Relaxed structures from a DFT study of interstitial H near the interface of amorphous Al2O3 on amorphous SiO2

They can include metastable forms and reference structures, such as a clean host or a free molecule. Learned potentials proposed many of the starting structures, and made any amorphous part.

A periodic cell (Al52HO148Si35, charge -1), relaxed in r2SCAN:
236
Lattice="11 0 0 0 11 0 0 0 24.3453" pbc="T T T"
Al 5.445 1.066 0.056
Al 2.465 2.831 0.064
O 0.908 2.006 0.212
Si 7.023 7.507 0.242
O 3.923 8.964 0.222
O 4.125 2.198 0.409
Si 8.777 5.256 0.423
O 3.011 6.109 0.357
Al 5.871 4.903 0.59
O 2.16 10.633 0.637
Al 10.472 2.909 0.78
Al 0.445 0.387 0.875
O 7.53 4.436 1.132
O 9.666 1.411 1.228
O 5.971 6.626 1.178
Al 9.831 7.798 1.18
O 8.055 8.386 1.197
Al 3.685 10.253 1.535
O 1.803 8.165 1.573
O 5.126 0.266 1.679
O 2.538 3.493 1.736
O 9.401 6.112 1.681
Al 2.335 6.489 1.891
Al 4.133 2.928 2.117
O 5.332 4.162 2.077
O 10.833 3.586 2.373
Al 8.524 1.294 2.555
O 10.489 8.529 2.583
O 0.493 10.909 2.613
O 7.492 10.881 2.748
O 1.134 5.585 2.804
Al 7.407 9.133 2.809
Al 5.353 6.86 2.923
Al 1.198 9.262 2.869
O 7.076 2.318 3.003
Al 7.062 4.179 2.979
Al 10.26 5.205 2.958
O 5.803 8.521 2.967
Al 1.472 3.739 3.132
O 3.02 9.979 3.137
Al 5.915 0.906 3.219
O 3.593 6.595 3.217
O 4.381 2.018 3.605
O 8.691 4.452 3.681
O 1.584 2.075 3.938
O 6.285 5.668 3.909
Al 0.263 0.949 4.004
O 9.536 1.424 4.005
O 8.38 8.435 4.075
O 10.179 6.287 4.332
Al 10.175 8.02 4.326
O 2.712 4.159 4.379
O 0.955 8.599 4.504
Al 3.834 10.36 4.651
O 5.533 10.888 4.651
Al 2.993 5.831 4.785
Al 3.11 2.419 4.967
Al 9.106 5.23 5.345
O 10.804 3.372 5.44
Al 9.345 2.42 5.461
O 0.213 10.949 5.504
O 2.966 0.598 5.59
O 3.535 8.88 5.596
Al 6.181 5.998 5.745
O 4.366 5.774 5.826
Al 7.86 8.262 5.782
O 7.96 6.436 5.963
Al 1.851 8.396 5.969
O 8.324 3.711 6.072
O 1.962 6.658 6.148
O 7.954 10.09 6.093
Al 6.485 0.089 6.202
O 6.074 7.792 6.151
O 9.81 8.384 6.189
Al 9.667 10.466 6.475
Al 1.584 0.216 6.605
O 6.539 1.734 6.57
O 3.481 3.042 6.657
O 10.253 5.542 6.745
O 9.449 1.276 6.779
Al 4.704 8.601 6.88
Al 10.95 3.994 7.046
O 6.065 4.661 7.016
Al 7.064 3.231 7.167
Al 4.307 4.613 7.272
O 5.586 10.066 7.254
O 1.671 9.574 7.352
Al 9.796 6.975 7.642
O 1.244 1.525 7.71
O 1.521 4.306 7.686
Al 1.813 6.016 7.886
O 10.113 10.525 8.212
Al 2.497 2.879 8.255
Al 10.486 1.371 8.358
O 10.097 3.17 8.389
O 3.523 5.926 8.357
O 0.428 7.035 8.488
O 8.743 8.183 8.544
O 3.975 8.817 8.512
O 8.67 5.757 8.761
O 4.24 3.641 8.948
O 7.324 3.354 8.965
Al 2.411 9.456 9.018
Al 5.698 9.674 9
Al 8.926 9.77 9.268
O 7.313 10.455 9.33
Al 8.948 4.109 9.361
Al 7.718 7.065 9.437
O 6.196 7.989 9.636
O 5.046 0.185 9.71
Al 5.791 3.703 9.848
O 1.894 2.823 9.938
O 2.41 10.945 9.946
O 10.818 1.102 10.191
Al 3.684 5.417 10.163
O 1.722 5.539 10.18
Al 0.649 6.966 10.282
O 1.87 8.294 10.304
O 5.581 5.348 10.402
Al 6.656 0.709 10.528
Al 1.571 1.331 10.814
O 8.28 1.3 10.933
O 9.763 4.236 10.9
O 9.506 9.947 10.876
O 5.889 2.455 11.114
O 3.983 6.958 11.116
Al 4.01 10.906 11.099
Si 9.641 0.496 11.239
O 7.743 6.812 11.167
O 10.268 7.335 11.199
Al 1.484 4.054 11.308
Al 5.832 7.035 11.252
Si 2.904 8.061 11.631
O 3.305 4.23 11.672
O 3.659 9.409 11.87
O 5.799 10.964 11.945
O 3.083 1.09 12.023
O 0.923 2.458 12.188
O 7.569 4.029 12.222
Si 9.017 7.15 12.189
Si 9.147 4.361 12.4
Si 6.413 3.013 12.611
O 10.183 0.715 12.744
O 0.899 5.041 12.659
O 1.958 7.443 12.746
O 5.968 7.805 12.829
O 9.222 5.816 13.066
O 8.521 8.316 13.182
Si 10.787 2.11 13.337
O 5.291 3.927 13.327
Si 3.685 4.117 13.28
O 9.697 3.264 13.414
Si 6.052 0.289 13.515
O 6.827 1.735 13.518
Si 3.196 1.189 13.666
Si 1.621 6.086 13.65
Si 7.03 8.444 13.863
O 3.082 2.771 13.984
O 3.102 5.422 14.019
O 4.599 0.569 14.165
O 6.816 10.053 14.169
O 2.049 0.263 14.31
O 0.741 6.608 14.848
O 0.214 1.898 14.866
O 6.968 7.737 15.312
Si 1.028 0.662 15.519
O 0.051 10.505 15.992
O 10.386 8.027 16.302
Si 0.251 6.493 16.455
O 9.947 5.447 16.561
O 1.951 1.154 16.733
O 1.493 5.327 16.734
Si 6.884 7.749 16.929
Si 10.719 9.353 17.106
O 5.438 7.146 17.361
O 7.117 9.318 17.421
O 8.224 1.072 17.59
O 7.849 6.633 17.574
Si 8.919 5.439 17.781
H 0.536 6.976 17.839
O 3.011 7.71 17.795
O 8.274 3.902 17.896
O 9.528 9.876 18.077
Si 8.056 10.486 18.12
Si 1.94 1.741 18.221
O 1.646 3.282 18.231
Si 1.988 4.854 18.162
O 0.955 9.296 18.161
O 3.592 5.228 18.291
Si 4.21 6.736 18.301
Si 8.128 2.426 18.553
Si 2.301 8.751 18.788
O 3.393 1.551 18.903
O 3.335 9.978 18.998
O 0.859 0.911 19.139
O 6.644 2.209 19.219
O 9.618 5.849 19.193
O 1.21 5.354 19.526
O 7.462 10.722 19.632
O 9.217 2.309 19.795
Si 3.564 0.286 19.887
O 4.568 7.081 19.868
Si 6.507 0.916 20.198
Si 10.793 5.581 20.262
O 2.211 8.073 20.275
O 5.05 0.307 20.427
Si 0.915 0.809 20.764
Si 3.528 7.504 21.044
O 2.46 0.407 21.108
Si 9.956 2.829 21.154
O 10.156 4.396 21.166
O 0.47 2.258 21.309
O 0.039 6.678 21.409
O 10.872 10.822 21.494
O 6.878 1.461 21.654
O 4.217 8.703 21.925
O 3.245 6.271 22.036
O 9.758 8.686 22.286
O 9.132 2.375 22.495
Si 10.992 7.676 22.636
Si 9.981 10.214 22.703
Si 7.908 1.377 22.863
O 1.428 8.4 22.867
O 8.537 10.891 22.916
O 2.511 4.011 23.191
Si 4.908 9.253 23.249
Si 3.426 5.327 23.332
O 5.129 10.82 23.274
O 4.999 4.898 23.494
O 6.281 8.427 23.539
O 7.922 6.341 23.87
O 10.591 7.154 24.122
O 7.046 1.71 24.201
O 9.832 4.232 24.217
O 10.715 10.208 24.165
Al 2.086 8.939 24.329

A periodic cell (Al52HO148Si35, net moment 1 μB), relaxed in r2SCAN:
236
Lattice="11 0 0 0 11 0 0 0 24.3453" pbc="T T T"
Al 5.348 0.994 0.136
Al 2.497 2.91 0.135
Al 2.409 8.405 0.059
O 2.867 6.346 0.185
Si 7.121 7.417 0.236
O 1.04 1.947 0.332
O 4.213 8.694 0.341
Si 8.884 5.146 0.407
O 4.078 2.17 0.492
Al 5.974 4.814 0.582
O 2.408 10.275 0.592
Al 0.905 0.204 0.738
Al 10.508 2.802 0.827
O 9.424 1.527 1.137
O 7.633 4.348 1.123
O 6.06 6.544 1.158
O 8.072 8.315 1.243
Al 9.822 7.769 1.26
O 9.554 6.033 1.624
Al 3.863 9.975 1.64
O 5.137 0.188 1.732
O 1.86 7.99 1.694
O 2.624 3.702 1.754
Al 2.373 6.302 1.933
O 5.419 4.114 2.076
Al 4.158 2.948 2.186
O 10.905 3.536 2.376
Al 8.504 1.268 2.547
O 0.619 10.854 2.478
O 10.504 8.539 2.612
Al 7.382 9.103 2.831
O 7.489 10.841 2.772
O 1.171 5.526 2.941
Al 5.421 6.785 2.909
O 5.757 8.488 2.901
Al 1.253 9.181 2.884
Al 7.116 4.112 3.005
Al 10.31 5.14 2.989
O 7.082 2.275 3.08
Al 1.502 3.674 3.191
O 3.679 6.428 3.169
O 3.055 9.864 3.19
Al 5.923 0.868 3.263
O 4.415 1.987 3.632
O 8.751 4.38 3.677
Al 0.32 0.86 3.905
O 9.605 1.363 3.939
O 1.651 1.987 3.879
O 6.364 5.626 3.918
O 8.355 8.377 4.079
O 10.145 6.27 4.314
Al 10.18 7.998 4.34
O 2.761 4.06 4.417
O 0.966 8.54 4.517
Al 3.856 10.278 4.697
O 5.544 10.823 4.674
Al 3.026 5.747 4.769
Al 3.153 2.335 4.99
Al 9.118 5.189 5.341
Al 9.403 2.374 5.387
O 10.867 3.327 5.393
O 0.242 10.893 5.442
O 2.99 0.537 5.603
O 3.548 8.795 5.626
O 4.401 5.692 5.813
Al 6.212 5.937 5.758
Al 7.866 8.214 5.797
O 7.992 6.387 6.013
Al 1.862 8.317 5.973
O 8.364 3.643 6.051
O 1.979 6.571 6.101
O 6.086 7.729 6.14
O 7.962 10.038 6.107
Al 6.49 0.028 6.226
O 9.821 8.344 6.179
Al 9.683 10.426 6.429
Al 1.586 0.149 6.584
O 6.535 1.666 6.617
O 9.489 1.236 6.72
O 3.519 2.963 6.688
O 10.289 5.478 6.719
Al 4.713 8.505 6.905
Al 10.976 3.925 7.015
O 6.098 4.599 7.036
Al 7.104 3.165 7.154
Al 4.334 4.547 7.265
O 5.586 9.986 7.259
O 1.666 9.511 7.351
Al 9.803 6.909 7.606
O 1.253 1.455 7.702
O 1.538 4.234 7.688
Al 1.836 5.95 7.813
Al 2.506 2.801 8.245
O 10.102 10.483 8.179
Al 10.49 1.311 8.32
O 3.535 5.881 8.33
O 10.123 3.108 8.37
O 0.455 6.96 8.45
O 8.752 8.115 8.522
O 3.984 8.754 8.546
O 8.713 5.691 8.754
O 7.355 3.287 8.965
O 4.236 3.626 8.989
Al 2.404 9.378 9.008
Al 5.69 9.613 9
Al 8.917 9.71 9.22
Al 8.975 4.043 9.338
O 7.306 10.396 9.323
Al 7.725 6.991 9.398
O 6.208 7.921 9.636
O 5.037 0.129 9.717
Al 5.822 3.646 9.832
O 1.914 2.722 9.94
O 2.404 10.846 9.981
Al 3.707 5.331 10.116
O 10.809 1.034 10.178
O 1.751 5.448 10.189
Al 0.672 6.87 10.22
O 1.879 8.207 10.317
O 5.609 5.284 10.408
Al 6.652 0.649 10.508
Al 1.558 1.231 10.803
O 9.499 9.864 10.837
O 8.271 1.228 10.946
O 9.759 4.145 10.9
O 5.9 2.41 11.12
O 7.778 6.742 11.14
O 3.991 6.862 11.127
Al 4.001 10.817 11.098
Si 9.63 0.412 11.204
Al 5.846 6.964 11.216
O 10.331 7.244 11.196
Al 1.509 3.95 11.269
Si 2.921 7.979 11.621
O 3.309 4.136 11.701
O 3.672 9.322 11.899
O 5.805 10.904 11.942
O 3.087 0.987 12.061
Si 9.054 7.069 12.138
O 0.93 2.357 12.196
O 7.572 3.989 12.273
Si 9.156 4.288 12.394
Si 6.419 2.956 12.611
O 0.891 4.934 12.615
O 10.164 0.616 12.723
O 2.003 7.371 12.792
O 6.008 7.752 12.793
O 9.252 5.752 13.059
O 8.587 8.246 13.148
Si 10.767 2.007 13.304
Si 3.689 4.006 13.29
O 9.718 3.2 13.422
O 5.293 3.849 13.364
Si 6.083 0.234 13.497
O 6.843 1.681 13.526
Si 1.645 5.969 13.552
Si 3.235 1.091 13.689
Si 7.085 8.41 13.776
O 3.094 2.67 14.026
O 3.058 5.29 14.067
O 6.883 10.004 14.137
O 4.641 0.48 14.194
O 2.114 0.184 14.418
O 0.677 6.4 14.768
O 0.148 1.752 14.854
O 7.051 7.702 15.251
Si 1.063 0.638 15.556
O 0.224 10.396 16.134
Si 0.001 6.542 16.187
O 10.328 7.992 16.444
O 9.826 5.437 16.495
O 1.866 1.295 16.775
Si 6.827 7.864 16.82
O 5.394 7.256 17.243
Si 10.682 9.363 17.233
O 1.127 6.306 17.311
O 7.045 9.428 17.284
O 8.156 1.181 17.563
O 1.736 3.744 17.622
O 7.809 6.784 17.596
Si 8.774 5.518 17.697
O 3.191 8.316 17.897
O 8.207 4.035 18.008
O 9.408 9.931 18.036
Si 7.94 10.589 18.045
Si 1.899 2.21 18.076
Si 1.867 5.224 18.228
O 3.41 5.686 18.3
Si 4.206 7.114 18.301
O 0.698 8.996 18.425
Si 8.009 2.486 18.579
O 3.322 1.996 18.822
Si 2.199 8.991 18.976
O 0.764 1.724 19.148
O 9.712 6.279 19.062
H 9.433 7.211 19.131
O 6.519 2.278 19.198
O 2.634 10.501 19.235
O 7.281 10.765 19.523
O 1.046 5.175 19.653
O 9.06 2.36 19.819
O 4.709 7.286 19.842
Si 3.337 0.78 19.899
Si 6.336 0.946 20.142
O 4.836 0.397 20.218
O 2.311 8.089 20.319
Si 10.719 5.684 20.389
Si 0.811 1.442 20.764
O 9.609 4.665 20.914
Si 3.65 7.529 21.069
O 10.907 0.209 21.243
O 2.384 1.228 21.154
Si 9.582 3.084 21.188
O 0.134 2.72 21.484
O 0.018 6.732 21.509
O 6.666 1.352 21.631
O 3.353 6.188 21.898
O 4.298 8.647 22.027
O 10.033 8.977 22.003
O 8.643 2.741 22.434
Si 10.12 10.513 22.499
Si 0.064 7.9 22.648
O 8.643 0.127 22.717
Si 7.731 1.453 22.831
O 1.584 8.345 22.902
O 2.482 4.068 23.23
Si 3.42 5.365 23.298
Si 5.063 9.154 23.335
O 5.144 10.727 23.341
O 6.473 8.356 23.469
O 4.956 4.92 23.576
O 8.024 6.247 23.863
O 10.887 10.523 23.893
O 10.492 7.466 24.075
O 6.886 1.708 24.169
O 9.992 4.173 24.188

A periodic cell (Al52HO148Si35, net moment 1 μB), relaxed in r2SCAN:
236
Lattice="11 0 0 0 11 0 0 0 24.3453" pbc="T T T"
Al 2.397 8.402 0.035
Al 5.36 0.99 0.126
Al 2.507 2.902 0.135
O 2.883 6.333 0.19
Si 7.135 7.408 0.236
O 4.203 8.69 0.347
O 1.056 1.942 0.361
Si 8.907 5.144 0.402
O 4.083 2.154 0.502
Al 6.005 4.808 0.574
O 2.399 10.284 0.591
Al 0.895 0.203 0.751
Al 10.525 2.797 0.837
O 7.657 4.339 1.127
O 9.447 1.526 1.167
O 6.075 6.535 1.166
Al 9.857 7.754 1.222
O 8.098 8.302 1.237
O 9.552 6.03 1.638
Al 3.851 9.99 1.61
O 5.146 0.181 1.732
O 1.871 7.988 1.685
O 2.643 3.698 1.76
Al 2.389 6.305 1.925
O 5.442 4.103 2.068
Al 4.176 2.943 2.175
O 10.924 3.531 2.392
O 0.63 10.849 2.497
Al 8.514 1.259 2.558
O 10.522 8.52 2.595
Al 7.415 9.085 2.821
O 7.502 10.828 2.775
O 1.192 5.528 2.942
Al 5.439 6.769 2.905
O 5.8 8.46 2.934
Al 1.265 9.175 2.872
Al 7.138 4.102 2.99
Al 10.324 5.137 2.984
O 7.091 2.264 3.091
Al 1.521 3.675 3.19
O 3.693 6.426 3.174
O 3.076 9.854 3.178
Al 5.933 0.854 3.254
O 4.425 1.984 3.626
O 8.765 4.373 3.68
Al 0.329 0.861 3.911
O 1.665 1.984 3.884
O 6.375 5.607 3.917
O 9.609 1.348 3.957
O 8.386 8.374 4.079
O 10.171 6.256 4.32
Al 10.2 7.985 4.326
O 2.768 4.06 4.428
O 0.985 8.534 4.51
Al 3.871 10.266 4.685
O 5.555 10.82 4.672
Al 3.034 5.747 4.772
Al 3.165 2.327 4.983
Al 9.136 5.179 5.34
Al 9.419 2.364 5.399
O 10.884 3.311 5.398
O 0.255 10.884 5.444
O 3.002 0.519 5.594
O 3.564 8.784 5.618
O 4.414 5.697 5.81
Al 6.228 5.931 5.75
Al 7.891 8.207 5.793
O 8.009 6.38 6.003
Al 1.875 8.312 5.969
O 8.382 3.637 6.051
O 1.998 6.572 6.121
O 7.979 10.031 6.1
Al 6.508 0.021 6.218
O 6.108 7.72 6.151
O 9.844 8.338 6.173
Al 9.701 10.417 6.431
Al 1.6 0.139 6.578
O 6.56 1.661 6.599
O 9.503 1.225 6.729
O 3.54 2.947 6.678
O 10.304 5.469 6.721
Al 4.732 8.505 6.896
Al 10.997 3.919 7.014
O 6.11 4.588 7.016
Al 7.12 3.159 7.148
Al 4.347 4.54 7.258
O 1.688 9.503 7.345
O 5.601 9.985 7.251
Al 9.82 6.904 7.605
O 1.276 1.446 7.693
O 1.565 4.224 7.672
Al 1.852 5.937 7.848
Al 2.53 2.793 8.241
O 10.128 10.47 8.176
Al 10.515 1.304 8.325
O 3.562 5.874 8.325
O 10.142 3.102 8.364
O 0.468 6.966 8.446
O 8.758 8.113 8.504
O 3.996 8.745 8.525
O 8.72 5.689 8.746
O 7.372 3.286 8.951
O 4.26 3.61 8.967
Al 2.427 9.381 9.009
Al 5.708 9.609 8.994
Al 8.934 9.705 9.216
Al 8.993 4.04 9.334
O 7.323 10.394 9.31
Al 7.744 6.991 9.4
O 6.222 7.918 9.616
O 5.053 0.12 9.707
Al 5.84 3.646 9.824
O 1.931 2.719 9.929
O 2.426 10.856 9.963
Al 3.726 5.33 10.119
O 1.761 5.45 10.144
O 10.834 1.028 10.169
Al 0.683 6.876 10.225
O 1.897 8.207 10.3
O 5.626 5.288 10.385
Al 6.669 0.649 10.503
Al 1.581 1.234 10.81
O 9.517 9.864 10.828
O 8.294 1.227 10.917
O 9.798 4.149 10.881
O 5.915 2.406 11.099
O 7.784 6.742 11.134
O 4.007 6.862 11.118
Al 4.027 10.827 11.103
Si 9.651 0.411 11.197
Al 5.864 6.969 11.219
O 10.323 7.25 11.168
Al 1.515 3.954 11.256
Si 2.936 7.979 11.614
O 3.323 4.149 11.669
O 3.696 9.319 11.868
O 5.815 10.916 11.933
O 3.085 0.976 12.063
Si 9.062 7.073 12.138
O 0.943 2.364 12.186
O 7.599 3.982 12.214
Si 9.182 4.287 12.376
Si 6.441 2.966 12.589
O 0.905 4.958 12.581
O 10.188 0.615 12.709
O 1.999 7.379 12.765
O 6.024 7.77 12.782
O 9.267 5.749 13.039
O 8.596 8.251 13.137
Si 10.786 2.004 13.307
O 5.316 3.876 13.318
Si 3.708 4.028 13.266
O 9.73 3.192 13.399
Si 6.102 0.247 13.492
O 6.863 1.696 13.502
Si 1.642 5.983 13.553
Si 3.246 1.105 13.698
Si 7.098 8.416 13.789
O 3.12 2.691 13.996
O 3.073 5.311 14.03
O 6.91 10.021 14.114
O 4.661 0.499 14.179
O 2.138 0.21 14.446
O 0.162 1.747 14.848
O 0.68 6.405 14.759
O 7.056 7.724 15.251
Si 1.066 0.636 15.587
O 0.24 10.38 16.129
Si 10.986 6.524 16.193
O 9.807 5.434 16.435
O 10.343 7.996 16.421
O 1.837 1.309 16.812
Si 6.875 7.839 16.845
O 5.407 7.281 17.234
Si 10.69 9.344 17.241
O 1.144 6.292 17.285
O 7.091 9.416 17.3
O 8.162 1.186 17.598
O 7.809 6.728 17.562
O 1.717 3.747 17.659
Si 8.853 5.519 17.752
O 3.216 8.326 17.91
O 8.206 4.014 17.955
O 9.448 9.975 18.039
Si 1.877 2.222 18.121
Si 7.967 10.586 18.069
Si 1.868 5.24 18.251
O 3.426 5.688 18.27
Si 4.225 7.11 18.287
O 0.724 8.993 18.416
Si 8.02 2.518 18.587
O 3.308 2.004 18.851
O 9.767 6.06 18.985
Si 2.211 8.993 18.979
O 0.754 1.721 19.204
O 6.532 2.286 19.226
O 2.633 10.507 19.25
O 7.294 10.765 19.546
O 1.127 5.221 19.703
O 4.723 7.263 19.84
Si 3.339 0.781 19.916
O 9.063 2.42 19.851
Si 6.344 0.949 20.146
O 4.842 0.399 20.222
Si 10.685 5.726 20.278
O 2.335 8.104 20.331
H 7.735 7.834 20.465
Si 0.807 1.39 20.808
O 9.735 4.693 21.073
Si 3.664 7.515 21.051
O 2.393 1.217 21.186
Si 9.589 3.123 21.229
O 10.979 0.096 21.281
O 0.007 6.822 21.387
O 0.084 2.599 21.593
O 6.643 1.332 21.657
O 3.372 6.188 21.911
O 4.302 8.624 22.039
O 9.927 8.961 22.124
O 8.573 2.829 22.447
Si 10.117 10.501 22.537
Si 0.026 7.864 22.606
O 8.686 0.216 22.732
Si 7.725 1.504 22.826
O 1.535 8.357 22.909
O 2.494 4.059 23.239
Si 3.432 5.357 23.293
Si 5.06 9.141 23.335
O 5.133 10.713 23.36
O 6.475 8.357 23.494
O 4.964 4.902 23.591
O 8.014 6.225 23.868
O 10.85 10.502 23.96
O 10.51 7.352 24.052
O 6.887 1.723 24.187
O 10.021 4.167 24.213

A periodic cell (Al52HO148Si35, charge +1), relaxed in r2SCAN:
236
Lattice="11 0 0 0 11 0 0 0 24.3453" pbc="T T T"
Al 2.498 2.895 0.147
Al 2.45 8.338 0.069
Al 5.345 0.976 0.152
O 2.879 6.32 0.185
Si 7.121 7.36 0.251
O 1.06 1.9 0.358
Si 8.89 5.085 0.404
O 4.247 8.641 0.374
O 4.061 2.132 0.521
Al 5.987 4.765 0.587
O 2.442 10.219 0.599
Al 0.959 0.161 0.766
Al 10.52 2.749 0.85
O 7.644 4.306 1.141
O 9.433 1.475 1.15
O 6.055 6.495 1.17
Al 9.815 7.735 1.26
O 8.066 8.258 1.264
O 9.6 5.991 1.589
O 5.147 0.165 1.748
O 1.848 7.932 1.687
Al 3.899 9.926 1.656
O 2.626 3.701 1.765
Al 2.38 6.246 1.942
O 5.428 4.069 2.08
Al 4.15 2.926 2.203
O 10.914 3.498 2.386
O 0.646 10.808 2.489
Al 8.512 1.229 2.563
O 10.509 8.506 2.605
Al 7.378 9.066 2.845
O 7.495 10.804 2.777
Al 5.418 6.744 2.917
O 5.752 8.45 2.906
Al 1.27 9.128 2.889
Al 7.124 4.077 3.01
Al 10.316 5.108 2.987
O 1.172 5.492 2.958
O 7.093 2.24 3.096
Al 1.5 3.643 3.216
O 3.678 6.391 3.181
O 3.073 9.806 3.194
Al 5.928 0.841 3.278
O 4.422 1.961 3.64
O 8.758 4.358 3.666
Al 0.336 0.82 3.912
O 9.622 1.325 3.944
O 1.668 1.948 3.873
O 6.367 5.59 3.917
O 8.358 8.346 4.084
O 10.145 6.243 4.304
Al 10.184 7.968 4.342
O 2.766 4.028 4.43
O 0.979 8.491 4.519
Al 3.865 10.229 4.708
O 5.549 10.785 4.675
Al 3.023 5.715 4.797
Al 3.163 2.296 4.999
Al 9.127 5.163 5.34
Al 9.427 2.345 5.389
O 10.888 3.307 5.375
O 0.255 10.849 5.439
O 2.993 0.491 5.597
O 3.554 8.748 5.634
O 4.413 5.665 5.812
Al 6.222 5.909 5.761
Al 7.881 8.186 5.811
O 8.379 3.613 6.033
O 7.999 6.359 6.005
Al 1.863 8.278 5.989
O 1.992 6.538 6.138
O 7.973 10.012 6.102
O 6.097 7.698 6.154
O 9.835 8.321 6.171
Al 6.501 10.997 6.228
Al 9.694 10.397 6.434
Al 1.593 0.11 6.587
O 6.559 1.642 6.581
O 9.512 1.208 6.715
O 3.541 2.919 6.683
O 10.298 5.452 6.712
Al 4.723 8.476 6.916
Al 0.001 3.905 7.002
O 6.112 4.562 7.017
Al 7.124 3.135 7.144
Al 4.349 4.513 7.266
O 5.59 9.961 7.254
O 1.678 9.478 7.354
Al 9.816 6.876 7.616
O 1.272 1.425 7.69
O 1.568 4.199 7.666
Al 1.854 5.908 7.881
Al 2.528 2.769 8.246
O 10.119 10.457 8.176
Al 10.513 1.289 8.325
O 3.572 5.855 8.326
O 10.139 3.088 8.351
O 0.462 6.947 8.446
O 8.749 8.097 8.496
O 3.987 8.731 8.539
O 8.72 5.672 8.744
O 7.375 3.264 8.946
O 4.26 3.588 8.969
Al 2.42 9.37 9.019
Al 5.701 9.597 9.001
Al 8.926 9.688 9.217
Al 8.995 4.021 9.332
O 7.316 10.38 9.309
Al 7.737 6.974 9.397
O 6.216 7.902 9.61
O 5.048 0.113 9.706
Al 5.843 3.631 9.82
O 1.924 2.704 9.931
O 2.42 10.848 9.966
Al 3.732 5.313 10.121
O 1.759 5.437 10.122
O 10.828 1.016 10.169
Al 0.679 6.865 10.226
O 1.893 8.192 10.304
O 5.627 5.273 10.381
Al 6.664 0.64 10.502
Al 1.571 1.222 10.816
O 9.511 9.85 10.827
O 8.289 1.216 10.916
O 9.8 4.135 10.879
O 5.911 2.396 11.099
O 7.779 6.73 11.13
O 4.004 6.844 11.12
Al 4.022 10.822 11.104
Si 9.644 0.398 11.195
Al 5.86 6.956 11.214
O 10.319 7.241 11.163
Al 1.506 3.945 11.25
Si 2.938 7.968 11.612
O 3.313 4.141 11.668
O 3.703 9.307 11.859
O 5.809 10.912 11.934
O 3.072 0.958 12.075
Si 9.058 7.064 12.131
O 0.936 2.359 12.19
O 7.596 3.976 12.207
Si 9.178 4.28 12.372
Si 6.436 2.962 12.587
O 0.899 4.966 12.567
O 10.182 0.605 12.708
O 2.003 7.38 12.771
O 6.021 7.769 12.772
O 9.263 5.742 13.036
O 8.598 8.247 13.127
Si 10.774 1.996 13.303
O 5.31 3.874 13.314
Si 3.702 4.02 13.264
O 9.725 3.188 13.401
Si 6.101 0.245 13.491
O 6.858 1.694 13.505
Si 1.639 5.981 13.544
Si 3.246 1.096 13.706
Si 7.099 8.418 13.768
O 3.119 2.683 14
O 3.06 5.299 14.033
O 6.913 10.018 14.11
O 4.661 0.49 14.186
O 2.144 0.212 14.482
O 0.141 1.734 14.849
O 0.675 6.414 14.752
O 7.062 7.72 15.233
Si 1.064 0.655 15.6
Si 10.98 6.55 16.177
O 0.263 10.401 16.194
O 9.806 5.454 16.431
O 10.333 8.019 16.433
O 1.813 1.364 16.823
Si 6.883 7.866 16.815
O 5.407 7.354 17.233
O 1.134 6.345 17.285
Si 10.697 9.348 17.271
O 7.125 9.445 17.259
O 8.187 1.201 17.606
O 7.798 6.752 17.561
O 1.752 3.818 17.663
Si 8.83 5.532 17.725
O 8.179 4.031 17.933
O 3.235 8.415 17.953
Si 1.894 2.291 18.11
O 9.461 9.973 18.102
Si 7.981 10.601 18.051
Si 1.884 5.313 18.242
O 3.434 5.769 18.273
Si 4.241 7.184 18.295
O 0.705 8.968 18.474
Si 8.018 2.541 18.577
O 3.321 2.029 18.834
O 9.73 6.053 18.986
Si 2.202 9.028 19.021
O 0.761 1.857 19.222
O 6.54 2.28 19.23
O 2.544 10.559 19.322
O 7.3 10.752 19.534
O 1.145 5.307 19.709
O 9.068 2.49 19.844
Si 3.334 0.824 19.915
O 4.745 7.306 19.853
Si 6.338 0.931 20.125
O 4.83 0.39 20.188
Si 10.685 5.759 20.247
O 2.344 8.123 20.365
Si 0.835 1.484 20.802
O 9.816 4.736 21.126
Si 3.682 7.516 21.064
H 9.777 8.981 21.078
O 0.05 0.118 21.227
O 2.414 1.323 21.192
Si 9.558 3.175 21.238
O 10.895 6.966 21.303
O 6.639 1.267 21.648
O 0.01 2.567 21.666
O 3.376 6.177 21.908
O 9.95 9.08 22.029
O 4.293 8.613 22.08
O 8.457 2.938 22.395
Si 10.198 10.702 22.537
Si 0.064 7.844 22.624
O 8.769 0.365 22.719
Si 7.684 1.58 22.811
O 1.548 8.302 22.94
O 2.478 4.05 23.242
Si 3.435 5.336 23.289
Si 5.087 9.115 23.362
O 5.174 10.685 23.388
O 6.5 8.316 23.484
O 4.959 4.87 23.591
O 8.006 6.18 23.875
O 10.929 10.47 23.91
O 10.358 7.506 23.998
O 6.852 1.754 24.171
O 9.997 4.103 24.202
